Relaxed structures: amorphous SiO2/HfO2 with an oxide layer of 50% Bi and 50% Na

Each slab has the added oxide between SiO2 below and HfO2 above. Learned potentials melted, quenched and relaxed it. DFT then relaxed only its middle, for up to 12 steps.

A slab (Bi4Hf24Na4O104Si24), relaxed in r2SCAN:
160
Lattice="10.5 0 0 0 10.5 0 0 0 29" pbc="T T F"
O 8.882 0.385 5.054
O 0.942 1.291 5.148
O 3.593 0.827 5.281
O 0.524 9.231 5.277
O 6.196 0.616 5.367
O 0.556 6.672 5.509
Si 10.387 0.167 5.634
O 7.774 2.646 5.847
O 2.601 3.229 5.79
Si 7.65 1.052 5.9
Si 2.325 1.642 5.89
O 9.667 4.363 6.005
O 2.803 8.039 6.013
Si 1.197 8.036 6.13
O 5.389 7.23 6.196
Si 4.857 0.524 6.265
O 7.023 5.058 6.27
Si 8.195 3.984 6.626
O 4.294 5.002 6.601
Si 0.125 5.529 6.575
Si 5.708 5.776 6.858
Si 4.173 8.086 6.874
Si 2.924 4.26 7.005
O 4.696 9.592 6.966
O 10.269 0.291 7.245
O 1.544 5.079 7.235
O 7.701 0.554 7.452
O 2.305 1.253 7.494
O 4.858 1.587 7.523
O 9.619 6.216 7.669
O 0.794 8.129 7.727
O 8.791 8.791 8.149
O 8.339 3.732 8.223
Si 8.999 10.402 8.155
Si 3.509 1.893 8.4
O 3.242 3.494 8.41
O 5.988 5.991 8.446
O 3.883 7.493 8.368
Si 9.894 7.629 8.405
Si 4.912 6.735 9.477
O 9.443 0.27 9.651
Na 0.821 1.823 9.695
O 3.202 1.311 9.833
Si 8.768 3.987 9.807
Na 1.899 8.449 9.848
O 10.25 7.327 9.894
O 10.42 3.928 10.162
O 8.389 5.497 10.257
O 4.197 5.563 10.344
O 5.38 7.994 10.396
O 8.036 2.881 10.701
Si 9.297 6.615 11.025
O 4.979 0.164 11.171
Si 3.931 1.415 11.326
Si 9.762 10.429 11.298
O 4.405 3.002 11.39
O 0.399 9.301 11.392
Si 4.747 9.046 11.525
O 2.175 4.417 11.587
Si 3.817 4.545 11.607
O 10.416 1.373 11.724
Si 0.538 4.433 11.673
O 8.387 7.688 11.693
O 3.168 8.729 11.661
O 0 5.958 11.901
O 8.386 10.471 12.142
O 2.794 1.036 12.359
Bi 8.607 2.186 12.609
O 10.407 3.607 12.872
O 4.436 5.274 12.914
O 5.467 8.849 12.957
Bi 1.469 8.492 13.174
O 6.871 6.105 13.616
Bi 7.682 8.07 13.674
Bi 1.584 1.719 13.911
Si 5.587 5.284 14.115
O 0.67 10.119 14.1
O 5.33 1.194 14.154
O 3.331 3.142 14.367
O 5.915 3.702 14.428
Hf 4.678 9.834 14.643
Si 4.776 2.567 14.796
O 2.947 0.575 15.114
O 9.44 7.117 15.126
O 3.267 8.389 15.06
O 6.367 9.092 15.37
O 5.153 5.877 15.583
Na 10.177 9.626 16.09
Na 3.076 4.478 16.381
O 4.64 2.361 16.475
Si 8.983 6.576 16.534
O 8.111 5.176 16.828
O 4.549 10.043 16.831
O 8.264 0.081 16.886
Hf 2.966 0.953 17.044
Hf 3.346 8.143 17.067
O 2.302 6.463 17.227
O 7.882 7.692 17.183
O 1.795 2.548 17.262
Hf 6.208 6.059 17.315
Hf 6.526 9.552 17.319
O 1.93 9.707 17.478
O 5.255 7.751 17.73
O 10.012 6.509 17.809
O 5.397 4.537 18.109
O 6.447 0.914 18.306
Hf 5.371 2.569 18.401
O 9.703 2.595 18.429
Hf 8.534 0.923 18.664
O 9.84 9.751 18.718
O 3.723 1.367 18.932
Hf 8.82 4.416 18.89
Hf 1.608 6.204 19.077
Hf 8.945 7.943 19.092
Hf 1.309 2.86 19.165
O 2.81 4.461 19.222
O 2.905 8.037 19.216
O 7.314 2.979 19.274
O 7.557 6.163 19.306
O 7.381 9.348 19.297
Hf 1.266 9.558 19.421
O 0.249 4.658 19.459
O 1.035 0.991 19.683
O 0.373 7.739 19.83
O 5.002 2.778 20.479
O 4.964 6.256 20.506
O 4.958 9.745 20.532
O 8.375 0.941 20.877
O 8.463 4.432 20.942
Hf 3.918 4.547 21.014
O 8.393 7.93 21.03
Hf 4.015 7.99 21.049
Hf 4.004 0.977 21.053
O 2.523 2.729 21.071
O 2.501 6.241 21.061
O 2.534 9.766 21.085
Hf 6.913 2.734 21.338
Hf 6.912 6.238 21.337
Hf 6.913 9.735 21.341
O 6.023 0.985 21.963
O 10.498 2.725 21.994
O 6.024 4.486 21.956
O 10.497 6.231 21.997
O 6.022 7.985 21.965
O 10.497 9.729 22.006
Hf 9.434 0.983 22.71
Hf 9.436 4.484 22.698
Hf 9.435 7.984 22.706
O 3.075 0.981 22.884
Hf 1.748 2.73 22.931
O 3.077 4.485 22.882
Hf 1.749 6.232 22.933
O 3.079 7.984 22.894
Hf 1.75 9.729 22.936
O 8.22 2.733 23.057
O 8.219 6.228 23.053
O 8.218 9.729 23.063
O 0.709 0.984 23.779
O 0.71 4.479 23.77
O 0.708 7.978 23.778

A slab (Bi4Hf24Na4O104Si24), relaxed in r2SCAN:
160
Lattice="10.5 0 0 0 10.5 0 0 0 29" pbc="T T F"
O 8.595 2.858 5.292
O 0.786 3.398 5.468
O 10.207 0.818 5.556
O 5.875 2.416 5.613
O 2.65 5.409 5.63
O 3.262 2.797 5.767
O 3.583 8.041 5.84
O 1.741 9.798 5.832
Si 10.053 2.413 5.894
O 4.184 0.282 6.052
Si 7.246 3.088 6.193
Si 2.167 3.931 6.171
Si 4.482 1.883 6.297
O 9.866 8.601 6.25
O 5.073 6.066 6.404
Si 3.532 6.531 6.444
O 7.477 7.368 6.442
Si 3.209 9.513 6.428
Si 0.245 10.005 6.366
O 7.181 4.684 6.476
Si 6.567 6.095 6.979
Si 8.673 8.107 7.274
O 10.048 2.59 7.504
O 7.49 2.323 7.602
O 2.063 4.099 7.806
O 4.572 2.184 7.886
O 2.935 6.519 7.965
O 3.147 9.309 8.03
O 0.291 10.341 7.957
O 8.343 9.506 8.069
Si 8.811 2.454 8.524
O 8.938 7.068 8.543
O 6.499 6.269 8.6
Si 2.335 5.307 8.877
Si 9.527 10.202 8.966
O 8.875 1.106 9.427
Si 4.067 1.855 9.388
O 8.9 3.638 9.596
O 0.942 5.797 9.597
Si 7.747 6.65 9.639
Si 3.558 9.405 9.597
O 4.404 0.304 9.735
O 2.475 1.87 9.726
O 3.347 4.82 9.966
O 9.967 9.474 10.293
Na 5.4 5.279 10.36
O 4.629 8.478 10.428
O 4.903 2.715 10.526
O 7.704 8.093 10.492
O 2.174 9.17 10.452
O 7.675 5.575 10.778
O 0.297 2.487 10.906
Si 9.523 3.459 11.095
Si 1.738 1.898 11.177
Si 0.674 5.97 11.171
Si 9.124 8.433 11.178
O 10.106 7.174 11.369
O 10.271 4.742 11.774
Bi 7.146 1.133 11.93
O 1.43 0.545 11.997
Si 4.327 3.03 12.05
O 2.045 6.159 12.029
Si 1.908 9.518 12.045
O 8.418 2.863 12.115
Si 4.72 8.612 12.077
O 2.768 2.642 12.198
O 4.649 7.033 12.491
O 4.385 4.568 12.554
O 8.894 9.177 12.595
O 3.387 9.354 12.687
Na 8.466 5.602 12.836
Si 3.465 5.939 12.811
O 5.909 9.408 12.812
O 5.363 2.095 12.932
O 0.91 8.749 13.063
Si 9.925 8.644 13.79
O 7.542 0.758 13.939
O 9.366 7.219 14.217
O 3.123 6.076 14.365
Na 6.754 7.645 14.515
Bi 5.558 0.492 14.821
O 9.866 9.725 15.017
Hf 8.401 0.334 15.772
Bi 4.163 5.06 15.919
O 6.93 9.485 15.862
O 6.808 1.832 16.012
O 6.141 5.8 15.957
Na 9.392 6.27 16.124
O 3.128 6.452 17.345
O 0.005 0.687 17.583
O 8.011 7.371 17.649
Bi 1.38 9.258 17.601
O 7.984 0.347 17.749
O 2.657 0.593 17.663
O 7.889 3.932 17.713
O 5.427 0.333 17.815
O 2.666 3.767 17.761
O 5.363 3.846 17.819
O 0.171 3.883 17.82
O 0.272 7.053 17.753
O 5.5 7.466 17.895
Hf 6.68 2.21 18.039
Hf 6.708 5.665 17.978
Hf 6.704 9.092 18.107
Hf 1.46 2.149 18.22
Hf 1.496 5.474 18.243
O 2.957 8.945 19.073
Hf 4.043 0.319 19.259
Hf 9.332 0.388 19.311
Hf 9.241 3.905 19.293
Hf 4.082 7.254 19.27
Hf 9.35 7.353 19.253
Hf 4.047 3.806 19.368
O 8.164 2.128 19.486
O 8.187 5.668 19.504
O 8.181 9.106 19.527
O 0.222 9.196 19.538
O 2.887 2.085 19.671
O 5.414 2.1 19.73
O 2.87 5.567 19.72
O 5.45 5.585 19.701
O 0.189 2.082 19.793
O 0.183 5.577 19.825
O 5.407 9.145 19.784
O 4.301 0.353 21.427
O 9.551 0.359 21.421
O 4.297 3.857 21.425
O 9.546 3.859 21.422
O 4.3 7.357 21.428
O 9.549 7.351 21.424
O 1.577 0.352 21.623
O 6.829 0.353 21.614
O 1.575 3.853 21.627
O 6.824 3.853 21.615
O 1.576 7.347 21.626
O 6.826 7.354 21.616
Hf 0.462 2.103 21.909
Hf 5.711 2.103 21.906
Hf 0.46 5.6 21.915
Hf 5.71 5.603 21.904
Hf 0.464 9.1 21.908
Hf 5.71 9.104 21.909
Hf 3.048 0.351 23.012
Hf 8.298 0.353 23.004
Hf 3.049 3.851 23.013
Hf 8.295 3.852 23.006
Hf 3.048 7.349 23.015
Hf 8.295 7.352 23.007
O 1.899 2.101 23.439
O 4.341 2.102 23.378
O 7.147 2.103 23.432
O 9.589 2.105 23.377
O 1.901 5.6 23.445
O 4.344 5.603 23.381
O 7.148 5.603 23.43
O 9.589 5.602 23.386
O 1.899 9.099 23.438
O 4.341 9.105 23.384
O 7.149 9.104 23.433
O 9.589 9.106 23.375

A slab (Bi4Hf24Na4O104Si24), relaxed in r2SCAN:
160
Lattice="10.5 0 0 0 10.5 0 0 0 29" pbc="T T F"
O 2.804 2.815 5.405
O 8.186 3.61 5.386
O 4.209 0.537 5.616
O 5.684 2.677 5.552
O 9.304 6.249 5.643
O 0.268 4.088 5.726
O 7.726 0.898 5.77
O 0.856 7.983 5.827
Si 4.201 2.12 5.978
O 6.186 9.282 6.048
Si 7.235 2.443 6.061
Si 9.264 4.665 6.059
O 3.549 8.567 6.136
O 8.827 8.846 6.069
Si 1.425 3.113 6.296
Si 9.853 7.605 6.379
Si 4.667 9.713 6.436
Si 7.643 9.903 6.462
O 0.707 1.694 6.69
Si 2.077 8.446 6.811
O 1.689 9.894 7.415
O 4.124 2.274 7.583
O 8.797 4.752 7.614
O 7.365 2.613 7.683
O 1.978 3.761 7.682
Si 0.971 0.713 7.973
O 2.145 7.383 8.044
O 10.065 7.369 8.005
O 4.688 10.034 8.025
O 7.71 10.076 8.072
Si 2.926 2.761 8.55
Si 7.881 3.848 8.601
O 10.11 0.345 8.736
Si 6.166 10.33 8.87
O 1.993 1.491 8.98
O 6.691 4.864 8.951
Si 0.854 7.152 9.008
O 6.186 1.288 9.533
O 7.227 7.225 9.674
O 3.395 3.645 9.793
O 0.689 8.573 9.839
O 8.177 3.029 10.001
Si 10.245 9.858 10.075
Si 6.555 5.845 10.22
O 0.859 6.068 10.221
O 6.126 9.391 10.203
O 8.752 9.414 10.502
O 4.943 5.766 10.579
Si 7.438 8.519 10.641
Si 6.861 2.247 10.666
O 5.727 3.347 10.944
Si 4.414 4.246 10.912
O 0.51 0.229 11.164
Na 1.272 3.684 11.16
O 7.382 5.47 11.561
Si 0.494 6.423 11.887
O 9.472 6.999 11.917
O 7.123 1.467 12.044
O 2.536 1.647 12.239
O 7.154 7.993 12.155
O 3.571 4.128 12.274
Na 4.946 8.927 12.274
Si 0.999 1.065 12.463
O 0.074 2.36 12.531
O 1.508 7.537 12.488
Si 8.02 6.609 12.586
O 0.567 5.043 12.652
Si 3.392 2.711 13.175
O 4.883 2.129 13.267
Si 6.31 1.418 13.513
O 1.028 10.48 13.656
O 6.031 10.318 13.794
Bi 9.772 3.705 14.017
O 7.949 6.191 14.084
Hf 1.724 8.708 14.079
O 3.685 9.179 14.242
O 2.563 3.104 14.465
O 7.194 2.223 14.584
Si 4.984 9.839 15.056
O 9.937 1.789 15.218
Bi 2.594 5.227 15.416
Na 6.829 4.657 15.475
O 0.697 8.117 15.538
O 0.493 4.421 15.574
O 4.736 0.755 15.754
Na 7.726 7.604 15.856
O 5.644 8.669 15.932
O 4.434 4.481 16.144
Bi 1.448 1.403 16.292
Bi 8.26 1.48 16.372
O 8.493 3.506 17.162
O 1.563 5.952 17.241
O 8.783 9.331 17.268
O 6.551 6.293 17.427
O 3.101 2.382 17.516
O 9.338 6.448 17.502
Hf 10.482 8.263 17.492
O 0.961 10.101 17.497
O 0.57 2.696 17.736
Hf 10.453 4.649 17.693
O 4.007 6.596 17.729
O 3.682 9.802 17.66
Hf 4.751 1.173 17.774
O 6.018 2.78 17.988
Hf 5.16 4.854 17.984
Hf 5.133 8.311 17.978
O 6.218 10.307 18.174
Hf 7.89 6.428 19.041
O 1.336 8.037 19.01
Hf 7.735 3.135 19.136
Hf 2.515 6.35 19.108
Hf 7.929 9.753 19.077
Hf 2.322 9.886 19.178
O 8.507 1.218 19.318
Hf 2.122 2.727 19.253
O 1.251 4.651 19.321
O 6.657 8.081 19.282
O 3.834 4.629 19.499
O 9.153 4.619 19.468
O 6.622 4.8 19.474
O 3.89 1.136 19.617
O 9.201 8.135 19.561
O 3.84 8.19 19.646
O 1.287 1.037 19.69
O 2.73 2.89 21.24
O 7.981 2.898 21.243
O 2.735 6.396 21.239
O 7.983 6.395 21.245
O 2.734 9.902 21.244
O 7.985 9.895 21.244
O 0.009 2.896 21.44
O 5.259 2.894 21.437
O 0.011 6.394 21.433
O 5.261 6.396 21.441
O 0.011 9.895 21.442
O 5.263 9.896 21.435
Hf 4.144 1.144 21.728
Hf 9.397 1.145 21.728
Hf 4.148 4.645 21.723
Hf 9.395 4.645 21.728
Hf 4.149 8.147 21.725
Hf 9.397 8.144 21.728
Hf 1.482 2.894 22.827
Hf 6.73 2.894 22.828
Hf 1.483 6.393 22.823
Hf 6.734 6.394 22.831
Hf 1.483 9.895 22.829
Hf 6.732 9.895 22.827
O 2.776 1.146 23.203
O 8.024 1.147 23.199
O 2.777 4.644 23.193
O 8.026 4.647 23.203
O 2.777 8.147 23.195
O 8.027 8.145 23.201
O 0.334 1.146 23.255
O 5.583 1.144 23.254
O 0.336 4.648 23.253
O 5.585 4.645 23.252
O 0.336 8.142 23.254
O 5.586 8.148 23.256

A slab (Bi4Hf24Na4O104Si24), relaxed in r2SCAN:
160
Lattice="10.5 0 0 0 10.5 0 0 0 29" pbc="T T F"
O 7.322 1.73 5.349
O 6.641 9.567 5.429
O 9.236 10.458 5.458
O 7.495 7.1 5.615
O 0.609 8.67 5.574
O 7.77 4.581 5.667
O 1.306 0.767 5.818
Si 7.697 0.242 5.902
O 10.034 6.24 5.88
O 4.83 7.526 6.017
O 2.22 6.694 6.075
Si 0.179 10.134 6.112
Si 6.352 8.117 6.161
O 3.028 2.708 6.288
Si 7.357 3.101 6.256
Si 8.454 5.959 6.257
O 4.219 4.967 6.377
Si 0.727 7.261 6.375
Si 3.73 6.478 6.641
O 5.844 3.1 6.873
Si 1.938 1.7 6.99
Si 4.263 3.494 7.044
O 8.655 2.882 7.184
O 7.672 0.173 7.536
O 6.643 8.289 7.744
O 0.143 10.117 7.743
O 0.671 2.4 7.791
O 8.443 6.073 7.89
O 0.541 7.594 7.975
O 2.887 0.908 8.076
O 3.634 6.554 8.239
Si 9.725 2.888 8.372
Si 7.491 9.409 8.544
O 3.903 3.24 8.636
Si 0.024 8.908 8.823
O 8.893 8.741 8.903
O 10.012 4.357 9.006
Si 3.453 1.772 9.327
Si 8.918 5.507 9.306
O 9.246 1.893 9.605
Si 3.63 7.514 9.588
O 2.491 8.665 9.605
O 6.811 10.05 9.806
O 4.559 0.793 9.988
O 7.643 4.871 10.117
O 4.873 8.458 10.078
O 9.653 6.582 10.253
O 0.325 9.346 10.35
O 2.426 2.322 10.43
Si 5.389 9.973 10.507
Na 4.77 4.581 10.586
O 3.337 6.379 10.728
Si 1.794 9.236 11.001
Si 9.185 1.679 11.242
O 2.277 0.103 11.652
Si 7.678 4.395 11.715
O 0.208 1.688 11.808
Si 9.988 6.393 11.834
O 8.35 0.43 11.87
Si 1.84 1.693 11.851
O 8.42 2.966 11.854
O 0.997 5.748 11.907
Si 2.398 6.554 12.097
O 2.073 8.142 12.144
O 5.701 10.165 12.06
O 6.22 4.368 12.32
O 8.81 5.39 12.409
O 9.84 7.736 12.678
Si 7.138 10.426 12.912
O 2.518 2.384 13.088
Na 4.867 2.347 13.245
O 3.233 6.019 13.329
O 7.463 9.049 13.669
O 6.695 1.087 13.95
Na 2.013 4.281 14.42
Bi 8.696 7.24 14.384
Bi 4.92 6.447 14.598
O 0.429 6.301 14.833
Bi 7.935 2.919 15.063
Bi 0.469 10.119 15.505
O 4.397 8.239 15.557
Na 6.35 9.899 15.594
O 9.28 1.456 15.744
O 8.733 4.837 15.668
O 4.139 4.886 15.652
O 9.396 8.722 15.74
O 1.647 8.381 16.121
Si 1.014 6.884 16.172
O 2.137 6.11 17.079
O 7.66 3.051 17.293
O 7.747 6.834 17.447
O 10.337 6.782 17.412
Hf 3.756 8.621 17.422
O 5.016 10.31 17.445
O 2.497 10.426 17.366
O 2.464 3.1 17.461
O 4.987 3.085 17.537
O 7.788 10.18 17.524
O 10.369 10.263 17.537
Hf 8.908 4.94 17.637
O 10.165 3.244 17.69
Hf 3.761 4.82 17.668
O 4.762 6.7 17.672
Hf 8.984 1.462 17.851
Hf 8.895 8.478 17.885
Hf 3.683 1.492 17.956
O 2.253 8.335 18.912
Hf 1.13 3.214 19.048
Hf 6.348 3.187 19.02
Hf 6.284 6.722 18.998
Hf 6.351 10.193 19.048
O 7.458 4.92 19.066
Hf 1.169 6.584 19.09
Hf 1.222 10.166 19.071
O 7.5 1.479 19.286
O 2.315 4.938 19.287
O 7.466 8.451 19.346
O 2.283 1.44 19.409
O 10.226 5.068 19.448
O 4.947 8.555 19.386
O 4.976 1.422 19.522
O 10.265 1.387 19.486
O 4.99 4.884 19.453
O 10.236 8.473 19.47
O 6.121 3.205 21.146
O 6.122 6.701 21.144
O 6.123 10.202 21.146
O 0.873 3.2 21.153
O 0.874 6.706 21.152
O 0.874 10.202 21.157
O 3.592 3.203 21.338
O 8.847 3.204 21.346
O 3.596 6.703 21.346
O 8.845 6.706 21.341
O 3.595 10.206 21.339
O 8.848 10.203 21.346
Hf 4.712 1.455 21.625
Hf 9.963 1.454 21.638
Hf 4.709 4.952 21.628
Hf 9.96 4.956 21.631
Hf 4.712 8.455 21.626
Hf 9.964 8.453 21.637
Hf 2.126 3.201 22.736
Hf 7.373 3.203 22.732
Hf 2.126 6.703 22.736
Hf 7.373 6.702 22.731
Hf 2.13 10.202 22.737
Hf 7.376 10.201 22.732
O 0.831 1.454 23.114
O 6.079 1.456 23.099
O 0.828 4.957 23.104
O 6.075 4.954 23.103
O 0.834 8.452 23.111
O 6.08 8.454 23.1
O 3.275 1.453 23.155
O 8.52 1.453 23.159
O 3.27 4.949 23.156
O 8.518 4.955 23.155
O 3.276 8.456 23.155
O 8.522 8.451 23.159

A slab (Bi4Hf24Na4O104Si24), relaxed in r2SCAN:
160
Lattice="10.5 0 0 0 10.5 0 0 0 29" pbc="T T F"
O 9.89 1.242 5.24
O 2.17 0.05 5.281
O 4.675 0.869 5.306
O 7.197 1.579 5.483
O 4.207 8.718 5.642
O 5.341 3.475 5.761
Si 0.76 0.581 5.933
Si 3.661 10.243 5.91
Si 5.706 1.906 6.026
O 4.379 6.017 6.02
O 2.787 3.875 6.122
Si 8.631 1.666 6.233
Si 4.265 4.461 6.475
Si 4.683 7.5 6.633
O 0.191 9.733 6.64
O 8.65 3.185 6.822
O 0.354 4.46 6.791
O 1.183 1.843 6.858
O 6.298 7.531 6.894
Si 1.56 3.396 7.07
O 8.454 5.859 7.197
Si 9.352 4.511 7.426
O 8.646 0.603 7.476
O 3.704 10.429 7.536
O 5.608 1.663 7.643
Si 7.62 7.162 7.781
O 8.622 8.437 7.778
Si 9.533 9.768 7.782
O 3.813 7.754 7.988
O 4.452 4.374 8.099
Si 4.726 0.668 8.566
O 2.054 3.38 8.615
O 9.582 4.357 9.022
O 2.476 5.838 8.951
Si 3.164 4.392 9.155
O 10.238 9.858 9.229
O 7.081 6.733 9.261
Si 3.297 7.166 9.348
O 5.726 10.153 9.352
O 3.837 1.401 9.722
Na 6.849 4.007 9.887
O 2.218 8.112 10.051
O 10.469 6.542 10.216
O 4.581 6.788 10.239
Si 10.04 4.976 10.446
O 7.873 2.293 10.502
Si 6.148 6.942 10.597
O 1.615 0.346 10.795
O 3.402 4.283 10.753
Si 0.165 10.109 10.762
O 0.822 4.18 11.028
Si 1.087 7.409 11.007
Si 5.764 9.886 10.968
Si 3.152 0.751 11.076
O 6.348 8.406 11.219
O 9.442 0.336 11.527
O 8.867 4.906 11.514
O 4.207 10.036 11.47
O 6.508 5.768 11.622
O 0.357 8.715 11.621
Si 8.076 1.301 11.66
O 6.712 0.342 11.842
Si 2.153 4.739 11.763
O 1.93 6.355 11.938
O 3.232 1.74 12.339
Si 7.821 5.438 12.65
O 8.328 1.774 13.232
O 2.404 4.05 13.185
O 0.759 1.929 13.271
Si 2.255 2.431 13.509
O 7.279 4.131 13.463
O 8.196 6.649 13.559
Na 4.919 0.787 13.918
Bi 10.161 0.326 14.159
Si 7.677 2.838 14.376
Bi 5.884 6.903 14.823
O 2.964 2.188 14.916
O 6.295 2.291 15.045
O 3.754 6.962 15.044
Na 4.372 3.889 15.377
O 3.695 10.182 15.405
O 8.84 3.075 15.459
O 8.563 0.424 15.563
O 0.622 1.284 15.891
O 5.988 5.274 16.14
O 5.829 8.476 16.266
Hf 3.515 8.392 16.352
Na 8.253 8.826 16.368
O 1.592 9.29 16.439
Hf 2.45 0.808 16.538
Hf 9.423 1.74 16.877
Bi 5.981 1.571 17.231
Bi 0.891 5.243 17.484
O 2.974 2.402 17.727
O 2.2 7.236 17.733
O 4.224 9.765 17.93
O 9.659 10.145 17.896
O 10.22 3.393 17.992
O 10.109 6.912 18.036
O 7.309 7.022 17.97
O 7.813 2.313 18.075
O 5.287 3.468 18.127
Hf 6.001 5.383 18.122
O 4.647 6.929 18.066
Hf 0.798 8.803 18.295
O 6.94 10.367 18.352
Hf 5.987 8.579 18.471
O 1.746 0.197 18.568
O 2.249 4.944 19.113
Hf 3.663 3.31 19.35
O 7.545 4.936 19.359
Hf 3.237 6.79 19.541
Hf 8.669 6.791 19.536
Hf 8.915 3.424 19.556
Hf 8.589 10.193 19.597
Hf 3.308 10.199 19.657
O 2.099 8.496 19.875
O 7.423 8.472 19.942
O 4.355 1.496 20.03
O 4.655 5.144 19.977
O 9.915 8.606 20.01
O 9.527 1.51 20.075
O 9.935 5.113 20.099
O 4.653 8.518 20.097
O 3.427 3.293 21.712
O 8.678 3.286 21.709
O 3.42 6.802 21.716
O 8.672 6.796 21.709
O 3.418 10.3 21.713
O 8.668 10.297 21.707
O 0.705 3.294 21.901
O 5.955 3.294 21.901
O 0.698 6.796 21.908
O 5.947 6.797 21.91
O 0.696 10.297 21.907
O 5.946 10.295 21.909
Hf 4.834 1.546 22.196
Hf 10.084 1.546 22.193
Hf 4.838 5.043 22.197
Hf 10.089 5.042 22.192
Hf 4.831 8.548 22.202
Hf 10.083 8.547 22.194
Hf 2.171 3.294 23.295
Hf 7.422 3.291 23.292
Hf 2.169 6.796 23.298
Hf 7.422 6.794 23.294
Hf 2.167 10.297 23.298
Hf 7.419 10.295 23.294
O 1.02 1.55 23.723
O 3.462 1.547 23.67
O 6.272 1.548 23.722
O 8.712 1.541 23.667
O 1.025 5.043 23.721
O 3.466 5.045 23.666
O 6.277 5.042 23.722
O 8.717 5.04 23.66
O 1.02 8.547 23.721
O 6.272 8.545 23.724
O 8.712 8.546 23.664
O 3.461 8.552 23.674

A slab (Bi4Hf24Na4O104Si24), relaxed in r2SCAN:
160
Lattice="10.5 0 0 0 10.5 0 0 0 29" pbc="T T F"
O 2.688 8.373 5.31
O 5.634 8.903 5.35
O 8.114 7.74 5.407
O 8.917 5.226 5.642
O 0.233 7.231 5.632
O 9.83 2.774 5.855
O 2.514 5.866 5.98
Si 4.132 8.754 6.012
O 1.936 1.716 6.13
O 7.098 3.295 6.059
Si 9.237 6.753 6.07
Si 1.753 7.309 6.157
Si 7.04 8.724 6.154
O 4.581 2.198 6.32
O 4.945 4.82 6.301
Si 8.638 3.799 6.356
O 7.721 10.191 6.373
O 3.812 10.216 6.62
O 10.269 0.332 6.726
Si 0.407 1.832 6.682
Si 5.612 3.394 6.724
Si 3.354 1.25 6.831
Si 3.883 5.871 6.875
O 4.424 7.41 6.9
Si 8.854 0.055 7.486
O 9.16 6.843 7.693
O 6.888 8.104 7.676
O 1.863 7.658 7.777
O 8.757 3.938 7.982
O 0.353 2.418 8.22
O 8.46 1.379 8.336
O 5.71 3.415 8.328
O 3.043 1.366 8.4
O 3.432 5.638 8.43
Si 8.254 7.881 8.547
O 9.001 9.326 8.53
Si 9.342 2.672 8.814
Si 2.546 6.866 9.055
O 3.444 8.028 9.79
Na 6.638 10.081 9.848
Si 5.633 2.881 9.891
Si 2.9 1.533 9.983
O 1.494 6.302 10.118
O 7.931 7.54 10.053
O 6.58 1.67 10.205
O 4.113 2.492 10.397
O 9.508 2.818 10.412
O 1.568 2.228 10.491
O 2.787 0.022 10.565
O 6.016 4.123 10.918
Si 3.429 9.12 10.97
Si 0.343 2.685 11.392
O 4.958 9.47 11.358
Si 7.59 7.403 11.641
O 6.221 6.58 11.69
O 3.839 5.386 11.811
O 0.615 4.139 12.013
Si 5.418 5.199 11.977
Bi 1.846 5.875 12.136
O 7.202 8.915 12.203
O 2.681 8.49 12.296
Na 6.854 2.136 12.367
O 8.866 7.01 12.508
O 0.086 1.582 12.551
Si 5.745 9.425 12.803
Na 9.349 4.891 13.167
O 5.888 0.354 13.468
O 5.88 4.756 13.47
O 4.873 8.377 13.714
Bi 9.373 8.986 13.738
O 8.335 1.304 13.812
Si 3.24 8.393 13.866
Si 9.887 1.656 14.048
O 10.158 3.125 14.618
O 2.628 7.091 14.583
O 2.774 9.705 14.671
O 8.069 4.481 14.88
Si 6.582 5.104 14.913
O 7.66 9.128 14.941
O 10.403 0.489 15.091
O 6.733 6.66 15.338
O 9.783 7.637 15.277
Bi 6.83 0.564 15.43
O 4.789 0.302 16.023
O 5.717 4.321 16.037
Si 3.346 10.176 16.152
Hf 9.469 4.013 16.29
O 0.56 5.242 16.346
Bi 1.284 7.261 16.476
Hf 8.096 7.715 16.533
Na 4.833 7.145 16.566
O 2.225 0.6 16.825
O 0.386 2.698 17.147
O 3.312 8.844 17.141
Hf 0.279 0.674 17.154
O 8.973 9.867 17.292
O 8.162 2.875 17.415
O 8.082 5.593 17.439
O 6.558 8.644 17.399
O 2.695 5.92 17.61
O 3.234 2.907 17.778
Hf 1.666 4.137 17.94
Hf 6.418 4.239 17.882
O 9.61 7.524 18.201
O 0.836 9.57 18.502
O 5.324 5.597 18.67
O 5.941 2.569 18.887
O 4.666 0.144 18.971
O 9.824 1.062 19.028
O 10.425 4.709 18.955
Hf 2.871 9.441 19.127
Hf 6.11 9.221 19.195
Hf 9.422 9.428 19.171
Hf 3.991 2.058 19.315
Hf 8.217 2.203 19.303
Hf 8.984 5.912 19.299
Hf 3.609 6.185 19.409
O 4.589 8.026 19.421
O 7.455 0.368 19.763
O 7.732 4.248 19.77
O 2.572 4.337 19.813
O 7.697 7.907 19.838
O 2.409 0.803 19.863
O 2.171 7.652 19.857
O 3.607 2.463 21.456
O 8.859 2.456 21.459
O 3.614 5.956 21.457
O 8.862 5.958 21.456
O 3.612 9.454 21.459
O 8.862 9.455 21.458
O 1.089 5.959 21.648
O 1.083 2.457 21.654
O 6.333 2.457 21.653
O 6.338 5.958 21.656
O 1.086 9.457 21.654
O 6.336 9.456 21.65
Hf 2.199 0.707 21.943
Hf 7.45 0.707 21.942
Hf 2.201 4.208 21.941
Hf 7.449 4.207 21.942
Hf 2.205 7.708 21.942
Hf 7.454 7.707 21.943
Hf 4.862 2.457 23.04
Hf 10.113 2.456 23.042
Hf 4.867 5.957 23.042
Hf 10.119 5.957 23.038
Hf 4.87 9.455 23.041
Hf 10.117 9.455 23.042
O 3.573 0.713 23.411
O 8.822 0.708 23.415
O 3.57 4.21 23.417
O 8.822 4.21 23.413
O 3.578 7.706 23.416
O 8.828 7.708 23.416
O 0.762 0.706 23.47
O 6.013 0.705 23.465
O 0.763 4.207 23.464
O 6.012 4.206 23.467
O 0.769 7.705 23.465
O 6.019 7.708 23.468
